Relaxed surfaces of WCs2RbCuS4Te (P21/m)

Miller indices refer to the conventional cell with roughly a = 9.7 Å, b = 7.1 Å, c = 10.5 Å, beta = 105.7°. A slab's termination, or an adsorbate's site, needn't be the most stable one. Unless it was free, the lattice is the bulk crystal's, which may come from another functional.

A (100) slab (8 Cs, 4 Cu, 4 Rb, 16 S, 4 Te and 4 W atoms), relaxed in r2SCAN+rVV10:
40
Lattice="7.0506 0 0 0 10.4929 0 0 0 32.8633" pbc="T T F"
S 3.53 1.423 8.169
S 7.046 1.423 8.169
Cs 5.288 8.892 8.547
Cs 1.763 4.57 9.101
S 1.763 8.918 9.12
W 1.763 0.635 9.178
Te 5.288 5.54 10.373
Rb 5.288 2.001 11.029
S 1.763 1.385 11.254
Cu 3.573 5.453 12.098
Cu 7.003 5.453 12.098
S 5.288 9.309 12.158
Rb 1.763 8.713 12.429
Te 1.763 5.379 13.73
W 5.288 10.014 14.232
S 5.288 1.722 14.324
Cs 1.763 1.83 14.895
Cs 5.288 5.957 15.276
S 0.002 9.248 15.278
S 3.523 9.248 15.278
S 3.527 3.858 17.586
S 7.049 3.858 17.586
Cs 1.763 7.149 17.588
Cs 5.288 0.782 17.969
S 1.763 0.891 18.539
W 1.763 3.092 18.631
Te 5.288 7.727 19.133
Rb 5.288 4.392 20.434
S 1.763 3.797 20.705
Cu 0.047 7.652 20.766
Cu 3.478 7.652 20.766
S 5.288 1.228 21.609
Rb 1.763 0.612 21.835
Te 1.763 7.566 22.491
W 5.288 1.978 23.685
S 5.288 4.187 23.743
Cs 5.288 8.535 23.762
Cs 1.763 4.213 24.316
S 0.005 1.19 24.694
S 3.52 1.19 24.694

A (001) slab (8 Cs, 4 Cu, 4 Rb, 16 S, 4 Te and 4 W atoms), relaxed in r2SCAN+rVV10 with the first 17 atoms held:
40
Lattice="7.0506 0 0 0 9.6584 0 0 0 34.2534" pbc="T T F"
S 0.005 3.1 12.683
S 3.521 3.1 12.683
Te 5.288 6.621 15.013
Cs 1.763 4.997 15.201
Cu 0 8.239 15.487
Cu 3.525 8.239 15.487
Cs 5.288 1.823 15.773
Te 1.763 0.199 15.962
S 3.53 3.72 18.292
S 7.046 3.72 18.292
Rb 5.288 6.623 18.558
S 1.763 6.728 19.097
W 1.763 4.543 19.286
S 5.288 0.058 19.676
Cs 1.763 0.639 19.674
Cs 5.288 3.343 21.402
S 1.763 3.924 21.4
S 3.527 6.617 8.253
S 7.049 6.617 8.253
Rb 5.288 9.435 8.433
S 1.763 0.007 9.067
W 1.763 7.46 9.218
Cs 1.763 3.574 9.546
S 5.288 2.873 9.572
Cs 5.288 6.184 11.312
S 1.763 6.812 11.33
W 5.288 2.269 11.691
S 5.288 0.087 11.886
Rb 1.763 0.214 12.443
W 5.288 9.088 21.783
S 5.288 6.905 21.973
Rb 1.763 7.001 22.578
S 0.007 0.248 22.779
S 3.519 0.248 22.779
Cs 1.763 2.413 24.984
Te 5.288 3.815 25.2
Cu 0 5.452 25.607
Cu 3.525 5.452 25.607
Cs 5.288 8.576 25.786
Te 1.763 7.049 26.151

A (12-1) slab (16 Cs, 8 Cu, 8 Rb, 32 S, 8 Te and 8 W atoms), relaxed in r2SCAN+rVV10 with the first 30 atoms held:
80
Lattice="12.1884 0 0 1.3796 17.4935 0 0 0 30.3521" pbc="T T F"
Cs 5.443 3.482 12.968
W 4.473 11.964 13.085
Rb 8.535 11.743 13.182
S 1.246 2.799 13.269
Cu 3.392 6.505 13.563
Cu 10.176 15.251 13.563
Rb 10.438 1.267 13.944
S 5.538 10.21 13.857
W 2.311 1.045 14.041
Cs 1.341 9.528 14.158
S 8.592 4.041 14.643
S 3.187 12.792 14.651
Te 8.877 16.946 14.743
S 2.286 16.987 14.725
Cs 8.014 7.798 14.919
Cs 5.554 15.378 15.433
Te 4.691 6.231 15.61
S 11.283 6.19 15.627
S 3.597 1.642 15.71
S 10.381 10.385 15.701
Cs 12.227 13.649 16.194
W 9.877 4.638 16.311
Rb 1.751 4.417 16.408
S 8.03 12.967 16.495
Cu 3.392 7.926 16.789
Cu 10.176 16.672 16.789
S 10.942 2.884 17.083
Rb 5.033 11.434 17.17
W 9.095 11.213 17.268
Cs 6.745 2.202 17.384
S 8.76 0.356 8.397
Cs 8.035 4.83 8.455
S 11.036 3.063 8.929
S 10.204 7.544 9.161
Te 4.774 3.676 9.363
W 9.901 1.453 9.869
Rb 1.802 2.095 10.039
Cs 12.393 10.197 9.962
S 7.887 10.09 10.19
Cu 3.418 5.277 10.551
W 8.996 8.317 10.814
Rb 5.005 8.549 10.849
S 11.379 0.112 10.931
Cs 7.926 16.845 10.945
S 8.529 2.32 11.34
S 3.201 11.372 11.394
S 7.63 6.73 11.501
Te 1.957 6.907 11.624
Cu 11.605 15.924 11.592
Cs 2.76 15.045 11.734
Cs 10.896 5.111 12.08
Te 11.393 13.583 12.24
S 3.542 0.229 12.41
S 5.887 13.517 12.435
S 10.348 8.869 12.468
S 8.646 5.454 17.942
S 7.681 9.66 17.917
S 3.22 14.308 17.884
Te 2.175 9.594 18.112
Cs 1.293 0.573 18.272
Cs 10.808 8.132 18.618
Te 11.611 16.27 18.728
Cu 1.963 7.253 18.76
S 5.938 16.447 18.851
S 3.66 3.364 19.012
S 10.367 11.805 18.958
S 0.81 5.571 19.421
Cs 5.642 6.332 19.407
Rb 8.563 14.628 19.503
W 4.572 14.86 19.538
Cu 8.77 0.406 19.801
S 5.681 13.087 20.163
Rb 10.386 3.588 20.313
Cs 1.175 12.979 20.39
W 2.287 4.23 20.483
Te 7.415 2.007 20.989
S 3.364 15.633 21.191
S 1.152 2.62 21.423
Cs 4.154 0.853 21.897
S 3.428 5.328 21.955

A (110) slab (8 Cs, 4 Cu, 4 Rb, 16 S, 4 Te and 4 W atoms), relaxed in r2SCAN+rVV10 with the first 13 atoms held:
40
Lattice="10.4929 0 0 2.6126 11.6692 0 0 0 28.5699" pbc="T T F"
S 9.169 4.996 12.118
S 9.13 1.446 12.591
Rb 1.853 0.488 13.318
S 3.937 8.81 13.65
Cs 1.772 5.676 13.808
Te 7.878 11.391 13.899
Cu 5.246 2.13 14.285
Te 5.227 4.539 14.671
Cs 11.334 10.253 14.762
S 9.169 7.12 14.92
Rb 8.64 3.773 15.252
S 1.363 2.814 15.979
S 3.937 10.934 16.452
Cs 1.699 1.901 8.111
Te 4.997 0.296 9.064
S 9.076 2.752 9.287
Cu 5.707 10.913 10.135
Rb 10.902 11.213 10.095
S 3.641 10.512 10.425
S 4.191 6.892 10.67
Cs 5.808 3.634 11.066
S 1.575 3.086 11.274
W 9.867 3.082 11.316
Cu 5.001 0.06 11.516
S 11.555 8.365 11.593
W 3.229 8.617 11.585
Cs 7.228 7.959 12.316
S 12.093 7.477 16.945
Cu 5.333 4.09 17.049
W 9.896 7.36 16.989
W 0.567 1.171 17.224
S 8.86 1.157 17.176
Cs 5.769 7.536 17.223
Cs 4.604 0.676 17.684
S 9.05 9.204 17.798
S 9.24 5.628 18.159
Rb 1.993 4.697 18.662
S 1.253 1.48 19.278
Te 5.327 4.059 19.441
Cs 8.608 2.818 20.226

A (110) slab (12 Cs, 6 Cu, 6 Rb, 24 S, 6 Te and 6 W atoms), relaxed in r2SCAN+rVV10 with the first 15 atoms held:
60
Lattice="10.4929 0 0 2.6126 11.6692 0 0 0 34.1881" pbc="T T F"
S 9.169 7.12 14.92
Rb 8.64 3.773 15.252
S 1.363 2.814 15.979
S 3.937 10.934 16.452
Cs 5.848 7.874 16.566
W 9.904 7.341 16.97
S 12.106 7.361 16.955
Cu 5.246 4.26 17.094
W 0.589 1.179 17.218
S 8.88 1.159 17.233
Cs 4.645 0.647 17.622
S 9.169 9.256 17.736
S 9.13 5.706 18.209
Rb 1.853 4.748 18.936
S 1.324 1.4 19.268
Cs 1.463 1.791 8.029
Te 4.795 0.247 9.047
S 8.897 2.509 9.388
Cu 5.475 10.914 10.121
S 4.346 7.16 10.239
S 3.372 10.706 10.383
Rb 10.605 11.177 10.512
Cs 5.632 3.695 10.951
S 1.496 3.101 11.184
W 9.793 3.025 11.332
S 11.605 8.183 11.449
W 3.239 8.674 11.351
Cu 4.797 0.044 11.492
S 9.027 4.954 12
Cs 7.288 7.944 12.136
S 9.188 1.525 12.815
Rb 1.859 0.604 13.435
S 4.037 8.794 13.385
Cs 1.735 5.645 13.812
Te 7.943 11.282 13.815
Cu 5.284 2.021 14.188
Te 5.189 4.409 14.642
Cs 11.424 10.175 14.828
Te 5.336 4.304 19.51
Cs 12.146 9.972 19.546
Te 5.248 9.188 19.815
Cu 5.199 6.73 19.925
Cs 8.678 2.785 20.482
S 9.076 11.425 20.721
Rb 8.519 8.049 20.99
S 11.762 6.964 21.503
S 1.35 3.46 22.138
Cu 5.225 8.263 22.066
Cs 3.151 0.144 22.622
S 9.471 0.091 22.648
S 8.851 5.325 22.848
W 9.89 11.584 22.766
W 11.047 5.37 22.851
Cs 4.617 4.747 23.227
S 6.421 1.685 23.713
S 9.354 9.776 23.879
Rb 2.097 8.891 24.153
Te 5.499 8.18 24.449
S 11.77 5.767 24.881
Cs 8.601 6.983 25.85

A (22-1) slab (16 Cs, 8 Cu, 8 Rb, 32 S, 8 Te and 8 W atoms), relaxed in r2SCAN+rVV10 with the first 40 atoms held:
80
Lattice="11.9581 0 0 3.2159 20.3393 0 0 0 30.8141" pbc="T T F"
W 12.544 11.075 12.804
S 6.287 10.665 12.96
Cs 10.189 0.457 13.301
Te 10.544 4.175 13.472
Cs 12.177 15.102 13.541
S 6.659 1.785 13.847
Rb 10.546 7.697 13.879
S 2.293 11.954 13.854
S 6.259 18.408 13.881
Cu 0.932 4.592 13.993
Cu 8.519 14.762 13.993
Rb 3.277 1.487 14.106
S 7.164 7.398 14.139
S 10.779 11.115 14.105
S 2.788 17.569 14.131
Cs 4.862 14.421 14.444
Te 3.279 5.009 14.514
Cs 3.634 8.727 14.685
S 10.751 18.858 15.026
W 4.495 18.448 15.182
W 7.035 0.577 15.632
S 0.779 0.166 15.788
Cs 7.897 10.298 16.129
Te 8.252 14.016 16.3
Cs 6.669 4.604 16.37
S 8.743 1.456 16.683
S 12.709 7.91 16.709
S 4.366 11.626 16.675
Rb 8.254 17.538 16.708
Cu 3.011 4.263 16.821
Cu 10.598 14.433 16.821
S 5.271 0.616 16.934
Rb 12.942 11.328 16.935
S 9.237 7.07 16.96
S 4.872 17.239 16.967
Cs 11.311 3.923 17.273
Te 12.944 14.85 17.342
Cs 13.299 18.568 17.513
S 5.243 8.36 17.854
W 10.944 7.95 18.01
S 2.147 0.342 8.694
S 0.689 3.563 9.641
W 2.038 1.886 10.208
Cs 3.749 11.105 10.486
S 4.039 2.606 10.773
Te 4.308 14.67 10.84
Rb 4.5 18.115 10.899
Cs 2.389 6.065 11
S 12.176 12.285 11.031
S 5.31 7.802 11.065
S 8.755 8.73 11.222
Rb 8.847 12.151 11.407
Cu 6.593 15.196 11.411
Cs 8.747 19.475 11.685
Cu 12.105 3.076 11.784
Te 8.935 15.748 11.808
Cs 6.897 4.67 11.871
S 1.094 0.989 12.014
S 13.074 9.019 12.203
W 6.89 8.648 12.34
W 4.64 10.376 18.475
S 10.414 10.006 18.611
S 10.436 18.036 18.801
Cs 4.633 14.354 18.943
Te 2.595 3.277 19.006
Cu 11.383 15.949 19.03
Cs 5.999 19.889 19.129
Cu 4.938 3.829 19.403
Rb 2.683 6.874 19.407
S 2.775 10.294 19.592
S 6.221 11.222 19.749
S 11.312 6.74 19.783
Cs 9.141 12.96 19.814
Rb 7.03 0.909 19.915
Te 7.222 4.355 19.974
S 7.491 16.419 20.041
Cs 7.781 7.919 20.328
W 9.492 17.139 20.606
S 10.842 15.462 21.173
S 9.383 18.683 22.121

A (22-1) slab (24 Cs, 12 Cu, 12 Rb, 48 S, 12 Te and 12 W atoms), relaxed in r2SCAN+rVV10 with the first 40 atoms held:
120
Lattice="11.9581 0 0 3.2159 20.3393 0 0 0 36.4707" pbc="T T F"
W 7.035 0.577 15.632
S 0.779 0.166 15.788
Cs 7.897 10.298 16.129
Te 8.252 14.016 16.3
Cs 6.669 4.604 16.37
S 8.743 1.456 16.683
S 12.709 7.91 16.709
S 4.366 11.626 16.675
Rb 8.254 17.538 16.708
Cu 3.011 4.263 16.821
Cu 10.598 14.433 16.821
S 5.271 0.616 16.934
Rb 12.942 11.328 16.935
S 9.237 7.07 16.96
S 4.872 17.239 16.967
Cs 11.311 3.923 17.273
Te 12.944 14.85 17.342
Cs 13.299 18.568 17.513
S 5.243 8.36 17.854
W 10.944 7.95 18.01
W 4.743 10.418 18.46
S 10.444 10.007 18.617
Cs 5.604 20.139 18.957
Te 2.743 3.517 19.128
Cs 4.376 14.445 19.198
S 10.816 1.128 19.503
Rb 2.745 7.04 19.536
S 6.45 11.297 19.511
S 10.416 17.751 19.537
Cu 5.089 3.935 19.65
Cu 12.676 14.104 19.65
Rb 7.434 0.829 19.763
S 11.321 6.741 19.796
S 2.978 10.457 19.762
S 6.945 16.911 19.788
Cs 9.019 13.764 20.101
Te 7.436 4.352 20.171
Cs 7.791 8.069 20.342
S 2.95 18.201 20.682
W 8.652 17.791 20.839
S 2.706 0.039 8.948
S 0.978 3.248 9.462
W 2.324 1.692 10.308
Cs 3.783 11.172 10.489
Cs 2.408 5.953 10.918
S 4.201 2.615 10.978
S 5.318 7.911 10.978
S 12.144 12.204 11.03
Rb 4.738 17.948 11.019
Te 5.156 14.478 11.073
S 8.769 8.892 11.211
Cu 12.218 2.84 11.557
Rb 8.794 12.402 11.6
Cs 8.775 19.637 11.557
Cs 6.981 4.726 11.75
Cu 7.23 15.395 11.899
S 1.262 0.886 12.1
Te 9.554 16.101 12.088
S 13.083 8.928 12.168
W 6.886 8.745 12.284
W 12.545 10.974 12.783
Te 10.613 4.068 13.026
S 6.267 10.733 12.982
Cs 10.134 0.368 13.439
Cs 12.696 14.935 13.472
S 6.675 1.798 13.825
Cu 0.931 4.413 13.823
S 2.318 11.836 13.831
Rb 10.573 7.603 13.875
S 2.964 17.614 13.949
S 7.145 7.417 14.032
S 6.429 18.49 14.015
S 10.815 10.993 14.133
Cu 8.735 15.074 14.141
Rb 3.399 1.587 14.358
Te 3.18 5.065 14.531
Cs 3.71 8.752 14.663
Cs 4.853 14.386 14.686
S 10.728 18.872 15.014
W 4.573 18.472 15.175
W 14.331 20.234 21.295
S 8.175 19.835 21.456
Cs 10.835 3.981 21.785
Cs 11.978 9.615 21.808
Te 12.508 13.302 21.939
Rb 12.288 16.781 22.113
Cu 6.952 3.293 22.33
S 4.873 7.374 22.338
S 8.543 10.95 22.439
S 0.765 0.754 22.522
S 12.475 20.216 22.456
S 1.412 6.532 22.64
Rb 5.114 10.765 22.596
Cu 2.798 13.954 22.648
S 9.012 16.57 22.646
Cs 2.991 3.432 22.999
Cs 5.554 18 23.032
Te 5.074 14.3 23.445
S 9.421 7.634 23.488
W 3.142 7.393 23.687
W 8.801 9.622 24.187
S 2.605 9.439 24.303
Te 6.133 2.267 24.383
S 14.426 17.481 24.371
Cu 8.458 2.972 24.572
Cs 8.706 13.641 24.72
Rb 6.894 5.965 24.871
Cu 3.47 15.528 24.914
Cs 10.128 19.069 24.914
S 6.918 9.476 25.259
Te 10.531 3.889 25.398
S 3.543 6.163 25.441
Rb 10.949 0.419 25.452
S 10.369 10.457 25.493
S 11.486 15.752 25.493
Cs 13.279 12.414 25.553
Cs 11.905 7.195 25.981
W 13.364 16.675 26.163
S 2.751 15.119 27.008
S 12.982 18.328 27.523

A (010) slab (16 Cs, 8 Cu, 8 Rb, 32 S, 8 Te and 8 W atoms), relaxed in r2SCAN+rVV10 with the first 34 atoms held:
80
Lattice="10.4929 0 0 -5.2676 18.5966 0 0 0 30.4908" pbc="T T F"
Rb 8.64 0.725 13.483
Te 5.227 1.686 13.483
Cs 1.772 3.114 13.483
Cs 7.258 6.1 13.483
S 0.999 6.744 13.483
W 3.202 6.768 13.483
S 3.975 8.82 13.483
Rb 0.76 10.023 13.483
Te -2.653 10.984 13.483
Cs 4.385 12.412 13.483
Cs -0.623 15.398 13.483
S 3.612 16.042 13.483
W 5.814 16.066 13.483
S -3.905 18.118 13.483
Cu 5.246 0 15.245
S 9.169 3.592 15.241
Cu -2.634 9.298 15.245
S 1.289 12.891 15.241
S 3.937 5.706 15.25
S -3.944 15.004 15.25
S 9.13 0.479 17.008
W -0.589 2.531 17.008
S 1.613 2.555 17.008
Cs 5.848 3.198 17.008
Cs 0.841 6.185 17.008
Te 7.878 7.612 17.008
Rb 4.465 8.574 17.008
S 1.25 9.777 17.008
W 2.024 11.829 17.008
S 4.226 11.853 17.008
Cs -2.032 12.497 17.008
Cs 3.453 15.483 17.008
Te -0.002 16.91 17.008
Rb -3.415 17.872 17.008
S 9.071 3.147 8.112
S 1.288 12.69 8.132
Cs -1.898 11.507 9.644
Te 0.277 17.251 9.715
S 1.675 2.706 9.848
W -0.494 2.402 9.915
Cs 6.042 3.629 9.933
Cs 0.627 6.215 9.944
W 2.06 11.746 9.925
S 4.268 11.827 9.933
Cs 3.495 15.272 9.873
Cu 7.508 0.015 10.075
Te 7.761 7.56 10.061
Rb 4.493 8.615 10.137
S 1.336 9.672 10.071
S 9.623 0.201 10.202
Rb -3.015 18.062 10.329
Cu 5.546 0.143 11.645
S 9.172 3.501 11.626
S 3.879 5.725 11.672
S 1.301 12.869 11.66
S -3.929 15.047 11.683
Cu 7.762 9.116 11.917
Cu 5.343 0.182 18.574
S 9.226 3.573 18.819
Cu 7.559 9.155 18.846
S 1.274 12.848 18.808
S -3.956 15.026 18.831
S 3.933 5.797 18.865
Rb 0.36 9.833 20.162
S 3.482 9.097 20.289
Rb 8.612 0.684 20.353
Te 5.344 1.738 20.43
Cu 5.598 9.283 20.415
S -3.991 18.222 20.419
Cs 1.986 3.083 20.547
Cs 7.064 5.669 20.557
S 0.938 6.593 20.642
W 3.106 6.896 20.576
Cs 4.343 12.623 20.618
S 3.57 16.068 20.558
W 5.778 16.149 20.566
Te -2.932 10.644 20.775
Cs -0.757 16.388 20.847
S 4.034 6.151 22.379
S -3.943 15.205 22.359

A (10-2) slab (12 Cs, 6 Cu, 6 Rb, 24 S, 6 Te and 6 W atoms), relaxed in r2SCAN+rVV10:
60
Lattice="7.0506 0 0 0 19.3283 0 0 0 31.4643" pbc="T T F"
S 1.763 2.18 8.35
Cs 1.763 5.832 8.403
Rb 1.763 18.22 9.002
S 5.288 18.518 9.357
Cs 1.763 12.377 9.818
Te 5.288 10.719 10.038
S 0.027 15.53 10.264
S 3.499 15.53 10.264
W 1.763 2.681 10.481
W 5.288 16.742 10.64
S 0.012 3.922 10.927
S 3.513 3.922 10.927
Cu 3.547 9.232 10.851
Cu 7.029 9.232 10.851
Te 1.763 7.71 11.531
S 1.763 0.885 11.753
Rb 5.288 1.272 12.042
Cs 5.288 6.48 12.606
S 5.288 17.34 12.759
Cs 5.288 13.464 12.87
Cs 1.763 16.936 13.13
S 1.763 12.916 13.33
Cs 1.763 4.332 14.25
Rb 1.763 9.786 14.351
S 5.288 10.132 14.601
Te 5.288 3.04 15.215
W 1.763 13.688 15.396
Cu 0 1.43 15.732
Cu 3.525 1.43 15.732
S 3.533 14.936 15.697
S 7.043 14.936 15.697
S 0.008 7.252 15.767
S 3.518 7.252 15.767
W 5.288 8.5 16.068
Te 1.763 19.148 16.25
S 1.763 12.056 16.863
Rb 5.288 12.401 17.113
Cs 5.288 17.856 17.214
S 5.288 9.272 18.134
Cs 5.288 5.252 18.334
Cs 1.763 8.724 18.594
S 1.763 4.848 18.705
Cs 1.763 15.707 18.858
Rb 1.763 1.587 19.422
S 5.288 1.975 19.711
Te 5.288 14.478 19.933
S 3.537 18.266 20.537
S 7.039 18.266 20.537
Cu 0.022 12.956 20.613
Cu 3.504 12.956 20.613
W 1.763 5.446 20.824
W 5.288 0.178 20.983
S 3.552 6.658 21.2
S 7.024 6.658 21.2
Te 1.763 11.469 21.427
Cs 5.288 9.811 21.646
S 1.763 3.67 22.107
Rb 5.288 3.968 22.462
S 5.288 0.679 23.114
Cs 5.288 16.356 23.062

A (101) slab (8 Cs, 4 Cu, 4 Rb, 16 S, 4 Te and 4 W atoms), relaxed in r2SCAN+rVV10:
40
Lattice="7.0506 0 0 0 16.069 0 0 0 26.9725" pbc="T T F"
S 5.288 11.344 8.341
S 5.288 7.736 8.366
Cs 1.763 2.127 8.801
Cs 1.763 11.915 8.88
Rb 1.763 7.34 9.003
Te 5.288 3.719 9.206
W 5.288 9.536 9.589
S 0.002 15.101 9.842
S 3.523 15.101 9.842
Cu 3.589 4.592 10.709
Cu 6.987 4.592 10.709
S 0.019 9.553 10.884
S 3.507 9.553 10.884
W 1.763 15.085 11.141
Rb 5.288 1.171 11.79
Cs 5.288 12.747 11.869
Te 1.763 5.489 12.058
S 1.763 13.24 12.341
S 1.763 0.822 12.399
Cs 5.288 6.934 12.921
Cs 1.763 9.135 14.052
S 5.288 2.829 14.632
S 5.288 15.247 14.573
Te 5.288 10.58 14.915
Cs 1.763 3.322 15.104
Rb 1.763 14.898 15.183
W 5.288 0.984 15.831
S 3.544 6.516 16.089
S 7.032 6.516 16.089
Cu 0.064 11.477 16.264
Cu 3.462 11.477 16.264
S 3.527 0.969 17.131
S 7.049 0.969 17.131
W 1.763 6.533 17.384
Te 1.763 12.35 17.766
Rb 5.288 8.729 17.97
Cs 5.288 4.154 18.093
Cs 5.288 13.942 18.171
S 1.763 4.725 18.632
S 1.763 8.333 18.607

A (201) slab (12 Cs, 6 Cu, 6 Rb, 24 S, 6 Te and 6 W atoms), relaxed in r2SCAN+rVV10:
60
Lattice="7.0506 0 0 0 25.3642 0 0 0 29.5835" pbc="T T F"
Cs 1.763 3.136 8.842
S 3.527 25.257 9.085
S 7.049 25.257 9.085
Te 5.288 4.623 9.611
S 5.288 8.745 9.759
Rb 1.763 8.192 10.28
W 1.763 24.889 10.315
Cs 5.288 22.609 10.494
S 5.288 12.255 10.598
S 1.763 22.81 11.068
Cu 3.585 5.11 11.274
Cu 6.991 5.11 11.274
Cs 1.763 12.663 11.256
W 5.288 10.201 11.377
Rb 5.288 1.521 11.498
S 1.763 0.984 11.973
Cs 1.763 18.697 12.282
S 0.019 9.907 12.637
S 3.506 9.907 12.637
Te 1.763 5.667 12.8
S 0 15.547 12.927
S 3.525 15.547 12.927
Te 5.288 19.978 13.194
S 5.288 24.288 13.746
Cs 5.288 6.873 13.971
W 1.763 15.228 14.186
Rb 1.763 23.861 14.216
Cs 5.288 12.781 14.368
S 5.288 2.45 14.665
Cu 0 20.483 14.792
Cu 3.525 20.483 14.792
S 1.763 13.152 14.918
Cs 1.763 2.821 15.215
W 5.288 0.374 15.398
Rb 5.288 17.105 15.367
Cs 1.763 8.729 15.612
S 1.763 16.678 15.837
Te 1.763 20.988 16.389
S 0 0.055 16.657
S 3.525 0.055 16.657
Te 5.288 9.935 16.784
S 3.544 5.695 16.947
S 7.032 5.695 16.947
Cs 5.288 22.269 17.301
S 5.288 14.618 17.611
Rb 1.763 14.081 18.085
W 1.763 5.401 18.207
Cs 5.288 2.939 18.328
Cu 0.06 10.492 18.31
Cu 3.465 10.492 18.31
S 5.288 18.156 18.515
S 1.763 3.346 18.986
Cs 1.763 18.357 19.089
Rb 5.288 7.41 19.303
W 5.288 16.077 19.268
S 1.763 6.857 19.825
Te 1.763 10.978 19.973
S 0.001 15.709 20.499
S 3.524 15.709 20.499
Cs 5.288 12.466 20.741

A (201) slab (20 Cs, 10 Cu, 10 Rb, 40 S, 10 Te and 10 W atoms), relaxed in r2SCAN+rVV10:
100
Lattice="7.0506 0 0 0 25.3642 0 0 0 37.2767" pbc="T T F"
Cs 1.763 3.089 8.824
S 3.526 25.155 9.047
S 7.05 25.155 9.047
Te 5.288 4.627 9.553
S 5.288 8.785 9.806
Rb 1.763 8.31 10.255
W 1.763 24.815 10.284
S 5.288 12.325 10.532
Cs 5.288 22.533 10.548
S 1.763 22.75 11.083
Cu 3.575 5.162 11.193
Cu 7.001 5.162 11.193
Cs 1.763 12.782 11.209
Rb 5.288 1.503 11.404
W 5.288 10.297 11.374
S 1.763 0.946 11.909
S 0.023 10.037 12.638
S 3.502 10.037 12.638
Cs 1.763 18.932 12.607
Te 1.763 5.766 12.715
S 0 15.638 12.919
S 3.526 15.638 12.919
Te 5.288 20.163 13.528
S 5.288 24.342 13.677
Cs 5.288 6.987 13.819
W 1.763 15.299 14.17
Rb 1.763 23.857 14.213
Cs 5.288 12.852 14.362
S 5.288 2.498 14.541
S 1.763 13.213 14.878
Cs 1.763 2.858 15.035
Cu 3.552 20.703 15.147
Cu 7.024 20.703 15.147
W 5.288 0.437 15.311
Rb 5.288 17.112 15.427
Cs 1.763 9.069 15.727
S 1.763 16.731 15.84
S 0.002 0.145 16.576
S 3.524 0.145 16.576
S 3.527 5.855 16.731
S 7.049 5.855 16.731
Te 1.763 21.256 16.703
Te 5.288 10.183 17.034
S 5.288 14.507 17.616
Cs 5.288 22.456 17.802
W 1.763 5.522 17.982
Rb 1.763 14.082 18.064
Cs 5.288 3.095 18.197
Cu 0 10.721 18.638
Cu 3.525 10.721 18.638
S 5.288 18.003 18.581
S 1.763 3.438 18.696
Cs 1.763 18.347 19.079
Rb 5.288 7.359 19.213
W 5.288 15.919 19.295
Cs 1.763 24.349 19.474
S 1.763 6.935 19.66
Te 1.763 11.258 20.243
S 0.001 15.586 20.546
S 3.524 15.586 20.546
Te 5.288 0.185 20.574
S 3.527 21.296 20.701
S 7.049 21.296 20.701
S 5.288 4.71 21.437
Cs 5.288 12.373 21.549
Rb 1.763 4.33 21.85
W 1.763 21.005 21.965
Cu 0.026 0.738 22.13
Cu 3.499 0.738 22.13
Cs 5.288 18.584 22.241
S 5.288 8.228 22.399
S 1.763 18.943 22.736
Cs 1.763 8.589 22.915
W 5.288 6.142 23.107
Rb 5.288 22.948 23.064
Cs 1.763 14.454 23.458
S 1.763 22.463 23.6
Te 1.763 1.278 23.749
S 0 5.803 24.357
S 3.525 5.803 24.357
S 3.548 11.404 24.639
S 7.028 11.404 24.639
Te 5.288 15.675 24.562
Cs 5.288 2.51 24.67
S 5.288 20.496 25.368
W 1.763 11.144 25.903
Rb 1.763 19.938 25.873
Cs 5.288 8.66 26.068
Cu 0.049 16.279 26.083
Cu 3.476 16.279 26.083
S 5.288 24.055 26.194
S 1.763 9.116 26.744
Cs 1.763 24.273 26.729
Rb 5.288 13.131 27.022
W 5.288 21.991 26.992
S 1.763 12.656 27.47
Te 1.763 16.815 27.724
S 0.001 21.65 28.23
S 3.524 21.65 28.23
Cs 5.288 18.353 28.452

A (10-3) slab (16 Cs, 8 Cu, 8 Rb, 32 S, 8 Te and 8 W atoms), relaxed in r2SCAN+rVV10 with the first 37 atoms held:
80
Lattice="7.0506 0 0 0 28.021 0 0 0 31.5276" pbc="T T F"
S 5.288 19.401 12.42
S 0.005 16.304 12.753
S 3.521 16.304 12.753
Cs 5.288 7.373 12.892
W 5.288 17.431 13.384
W 1.763 22.581 14.078
Cs 1.763 4.618 14.57
S 3.53 23.708 14.709
S 7.046 23.708 14.709
S 1.763 20.612 15.042
Cs 5.288 13.929 15.154
Te 5.288 3.172 15.331
Rb 1.763 10.1 15.437
S 1.763 13.388 15.365
Cu 0 1.491 15.472
Cu 3.525 1.491 15.472
Rb 5.288 20.903 15.507
S 5.288 17.616 15.579
Te 1.763 27.832 15.613
Cs 1.763 17.074 15.79
S 5.288 10.392 15.902
S 0.005 7.296 16.235
S 3.521 7.296 16.235
Cs 5.288 26.385 16.374
W 5.288 8.422 16.866
W 1.763 13.572 17.559
Cs 1.763 23.63 18.052
S 3.53 14.699 18.19
S 7.046 14.699 18.19
S 1.763 11.603 18.524
Cs 5.288 4.92 18.636
S 1.763 4.379 18.847
Te 5.288 22.184 18.813
Rb 1.763 1.091 18.919
Cu 0 20.503 18.954
Cu 3.525 20.503 18.954
S 5.288 8.607 19.061
S 1.763 3.443 8.321
Cs 5.288 4.205 8.273
Rb 1.763 0.131 8.42
S 5.288 0.575 8.921
S 0 25.448 9.241
S 3.525 25.448 9.241
W 5.288 26.582 9.841
W 1.763 3.606 10.527
S 3.526 4.698 11.207
S 7.05 4.698 11.207
S 1.763 1.614 11.452
Cs 1.763 13.349 11.64
Cs 5.288 23.058 11.604
Te 5.288 11.944 11.901
S 1.763 22.375 11.88
Rb 5.288 1.943 12.037
Rb 1.763 19.064 11.991
S 5.288 26.71 12.046
Te 1.763 8.597 12.137
Cu 0.014 10.291 12.098
Cu 3.511 10.291 12.098
Cs 1.763 26.118 12.281
Rb 5.288 11.933 19.059
Te 1.763 18.834 19.233
Cs 1.763 8.11 19.299
S 5.288 1.381 19.472
Cs 5.288 17.436 19.521
S 0.007 26.327 19.744
S 3.519 26.327 19.744
W 5.288 27.419 20.414
W 1.763 4.521 21.047
Cs 1.763 15.006 21.37
S 3.532 5.645 21.664
S 7.044 5.645 21.664
S 1.763 2.51 21.972
Te 5.288 13.709 22.222
Cu 3.529 12.017 22.301
Cu 7.047 12.017 22.301
Rb 5.288 2.906 22.467
Te 1.763 10.344 22.451
S 5.288 27.608 22.618
Cs 5.288 8.806 22.685
Cs 1.763 26.856 22.679
